Relaxed structures: C2/c BiVO4(010) on I-42m Zr3GeO8(001)

1 cell of BiVO4(010) on 1 of Zr3GeO8(001), with [101] along [100]; the film is strained by −2.0% and −2.1% in the plane and +2.6% along its normal. The learned potential PET-MAD placed the film on the substrate, for up to three pairs of terminations. DFT then relaxed up to 6 Å on each side of the interface, with the rest of the substrate held and the rest of the film rigid, and the same atoms of each slab alone.

The strained slab of C2/c BiVO4(010) alone (8 Bi, 32 O and 8 V atoms), relaxed in r2SCAN+rVV10:
48
Lattice="5.0088 0 0 0 5.0088 0 0 0 35.84" pbc="T T F"
O 0.635 1.319 6.684
O 4.173 3.624 6.723
V 5 2.491 7.646
Bi 2.558 4.997 7.672
O 1.355 3.283 8.48
O 3.779 1.687 8.649
O 3.742 4.262 9.521
O 1.314 0.717 9.572
V 4.999 0.027 10.456
Bi 2.508 2.512 10.476
O 4.318 1.253 11.424
O 0.631 3.8 11.417
O 1.821 1.296 12.542
O 3.141 3.747 12.545
V 2.483 0.019 13.48
Bi 4.988 2.525 13.487
O 3.757 0.67 14.422
O 1.212 4.375 14.424
O 1.212 1.871 15.522
O 3.756 3.174 15.523
Bi 4.986 0.016 16.458
V 2.482 2.524 16.466
O 3.142 1.242 17.399
O 1.82 3.803 17.402
O 0.636 1.243 18.475
O 4.325 3.801 18.471
Bi 2.483 0.02 19.417
V 4.988 2.524 19.41
O 3.716 1.871 20.354
O 1.253 3.174 20.352
O 1.252 0.669 21.453
O 3.717 4.376 21.452
V 4.987 0.019 22.396
Bi 2.482 2.521 22.388
O 4.325 1.298 23.332
O 0.637 3.747 23.329
O 1.815 1.25 24.442
O 3.142 3.795 24.446
V 2.484 0.02 25.406
Bi 4.992 2.523 25.393
O 3.777 0.742 26.314
O 1.208 4.291 26.325
O 1.203 1.72 27.286
O 3.789 3.313 27.323
Bi 4.994 0.015 28.199
V 2.482 2.515 28.223
O 3.208 1.355 29.169
O 1.725 3.654 29.173

The interface (8 Bi, 4 Ge, 64 O, 8 V and 12 Zr atoms), relaxed in r2SCAN+rVV10:
96
Lattice="5.0088 0 0 0 5.0088 0 0 0 57.6" pbc="T T F"
O 1.163 1.177 7.009
O 3.839 3.853 7.01
Zr 2.498 0.009 7.967
Zr 5.004 2.514 7.968
O 3.505 1.508 8.859
O 1.502 3.511 8.858
O 1.074 1.077 9.685
O 3.936 3.934 9.685
Ge 0 0 10.596
Zr 2.503 2.506 10.572
O 3.93 1.078 11.508
O 1.079 3.932 11.508
O 1.519 1.519 12.251
O 3.49 3.49 12.251
Zr 2.504 0 13.203
Zr 0 2.504 13.203
O 4.023 0.986 14.155
O 0.986 4.023 14.155
O 1.435 1.435 14.88
O 3.573 3.573 14.88
Zr 0 0 15.816
Ge 2.504 2.504 15.816
O 3.573 1.435 16.753
O 1.435 3.573 16.753
O 0.986 0.986 17.478
O 4.023 4.023 17.478
Zr 2.504 0 18.43
Zr 0 2.504 18.43
O 3.49 1.519 19.382
O 1.519 3.49 19.382
O 1.069 1.069 20.107
O 3.94 3.94 20.107
Ge 0 0 21.044
Zr 2.504 2.504 21.044
O 3.945 1.071 21.974
O 1.065 3.939 21.975
O 1.526 1.519 22.716
O 3.481 3.489 22.716
Zr 5.005 2.498 23.631
Zr 2.497 5.004 23.686
O 4.041 0.999 24.6
O 0.952 4.005 24.6
O 1.483 1.359 25.363
O 3.506 3.644 25.365
Ge 2.495 2.501 26.277
Zr 4.999 5.005 26.277
O 3.708 1.572 27.166
O 1.28 3.43 27.163
O 1.138 0.782 28.012
O 3.851 4.222 28.014
V 2.494 5.008 28.847
Bi 4.998 2.503 28.992
O 3.131 1.188 29.866
O 1.856 3.821 29.865
O 0.665 1.257 31.089
O 4.324 3.748 31.086
Bi 2.493 2.501 31.997
V 4.997 5.006 32.013
O 3.711 0.697 32.927
O 1.272 4.306 32.928
O 1.261 1.85 33.998
O 3.726 3.153 33.997
V 4.996 2.501 34.941
Bi 2.49 5.008 34.933
O 4.334 1.221 35.877
O 0.646 3.782 35.874
O 1.83 1.223 36.946
O 3.15 3.781 36.95
V 2.492 2.5 37.885
Bi 4.997 5.004 37.891
O 3.766 1.85 38.827
O 1.221 3.154 38.828
O 1.221 0.648 39.927
O 3.765 4.355 39.928
Bi 4.995 2.503 40.863
V 2.491 5.005 40.871
O 3.15 1.278 41.804
O 1.829 3.726 41.806
O 0.645 1.277 42.88
O 4.334 3.728 42.876
Bi 2.492 2.499 43.821
V 4.997 5.005 43.815
O 3.725 0.649 44.758
O 1.262 4.354 44.757
O 1.22 1.841 45.888
O 3.765 3.161 45.888
Bi 2.49 0.002 46.83
V 4.997 2.504 46.848
O 4.255 1.223 47.765
O 0.714 3.797 47.754
O 1.686 1.222 48.726
O 3.283 3.811 48.754
Bi 4.99 0.011 49.635
V 2.486 2.503 49.656
O 3.633 1.751 50.603
O 1.334 3.228 50.608

The strained slab of C2/c BiVO4(010) alone (8 Bi, 32 O and 8 V atoms), relaxed in r2SCAN+rVV10:
48
Lattice="5.0088 0 0 0 5.0088 0 0 0 35.84" pbc="T T F"
O 1.234 0.638 6.691
O 3.536 4.173 6.716
V 2.428 0.019 7.644
Bi 4.947 2.599 7.667
O 3.23 1.4 8.443
O 1.635 3.829 8.681
O 4.209 3.777 9.505
O 0.667 1.358 9.568
V 5.005 0.014 10.442
Bi 2.471 2.539 10.469
O 3.773 0.642 11.408
O 1.221 4.339 11.411
O 1.259 1.85 12.547
O 3.723 3.153 12.546
V 4.993 2.5 13.49
Bi 2.488 5.008 13.482
O 4.331 1.221 14.426
O 0.644 3.782 14.423
O 1.828 1.223 15.495
O 3.147 3.781 15.499
V 2.49 2.5 16.434
Bi 4.995 5.004 16.441
O 3.764 1.85 17.376
O 1.219 3.154 17.378
O 1.219 0.648 18.476
O 3.763 4.355 18.477
Bi 4.993 2.503 19.412
V 2.489 5.005 19.42
O 3.148 1.277 20.353
O 1.827 3.725 20.356
O 0.643 1.277 21.429
O 4.332 3.728 21.425
Bi 2.49 2.499 22.371
V 4.995 5.005 22.364
O 3.723 0.649 23.308
O 1.259 4.354 23.306
O 1.218 1.841 24.437
O 3.763 3.161 24.437
Bi 2.488 0.002 25.379
V 4.995 2.504 25.397
O 4.253 1.223 26.314
O 0.712 3.797 26.303
O 1.683 1.222 27.275
O 3.281 3.811 27.304
Bi 4.988 0.011 28.184
V 2.484 2.503 28.206
O 3.631 1.751 29.152
O 1.331 3.228 29.157

The interface (8 Bi, 4 Ge, 64 O, 8 V and 12 Zr atoms), relaxed in r2SCAN+rVV10:
96
Lattice="5.0088 0 0 0 5.0088 0 0 0 57.6" pbc="T T F"
O 1.334 1.342 7.001
O 3.663 3.671 7
Ge 2.499 2.505 7.707
Zr 5.003 0.002 7.937
O 3.58 1.425 8.668
O 1.418 3.585 8.669
O 0.961 0.966 9.603
O 4.038 4.044 9.602
Zr 2.501 0.003 10.493
Zr 5.007 2.507 10.493
O 3.478 1.532 11.423
O 1.53 3.48 11.422
O 1.069 1.069 12.185
O 3.94 3.94 12.185
Ge 0 0 13.122
Zr 2.504 2.504 13.122
O 3.94 1.069 14.059
O 1.069 3.94 14.059
O 1.519 1.519 14.784
O 3.49 3.49 14.784
Zr 2.504 0 15.736
Zr 0 2.504 15.736
O 4.023 0.986 16.688
O 0.986 4.023 16.688
O 1.435 1.435 17.413
O 3.573 3.573 17.413
Zr 0 0 18.349
Ge 2.504 2.504 18.349
O 3.573 1.435 19.286
O 1.435 3.573 19.286
O 0.986 0.986 20.011
O 4.023 4.023 20.011
Zr 2.504 0 20.963
Zr 0 2.504 20.963
O 3.49 1.521 21.909
O 1.517 3.489 21.912
O 1.079 1.065 22.644
O 3.934 3.944 22.646
Ge 0.002 0.001 23.567
Zr 2.504 2.503 23.58
O 3.964 1.094 24.491
O 1.047 3.921 24.497
O 1.54 1.5 25.263
O 3.461 3.505 25.266
Zr 4.996 2.487 26.116
Zr 2.481 4.994 26.268
O 4.023 1.061 27.133
O 0.937 3.932 27.136
O 1.591 1.315 27.965
O 3.358 3.684 27.977
V 2.473 2.496 28.919
Bi 4.98 5.001 28.982
O 3.637 1.782 29.909
O 1.306 3.203 29.91
O 1.225 0.688 31.104
O 3.723 4.295 31.102
Bi 4.979 2.494 32.025
V 2.475 4.996 32.025
O 3.182 1.262 32.957
O 1.765 3.723 32.956
O 0.629 1.268 34.007
O 4.318 3.72 34.004
Bi 2.476 2.491 34.949
V 4.981 4.997 34.942
O 3.709 0.641 35.886
O 1.246 4.346 35.884
O 1.245 1.842 36.985
O 3.71 3.145 36.984
V 4.98 2.492 37.928
Bi 2.475 5 37.92
O 4.318 1.213 38.864
O 0.63 3.774 38.862
O 1.814 1.215 39.934
O 3.134 3.773 39.937
V 2.476 2.492 40.872
Bi 4.981 4.995 40.879
O 3.75 1.841 41.814
O 1.205 3.145 41.816
O 1.205 0.64 42.914
O 3.749 4.346 42.915
Bi 4.979 2.495 43.85
V 2.475 4.997 43.858
O 3.135 1.269 44.792
O 1.813 3.717 44.794
O 0.631 1.221 45.908
O 4.312 3.766 45.904
Bi 2.481 2.493 46.855
V 4.981 4.996 46.868
O 3.705 0.725 47.787
O 1.265 4.274 47.776
O 3.701 3.296 48.748
O 1.277 1.703 48.786
V 4.979 2.501 49.686
Bi 2.483 5.001 49.661
O 4.222 1.361 50.635
O 0.697 3.66 50.632
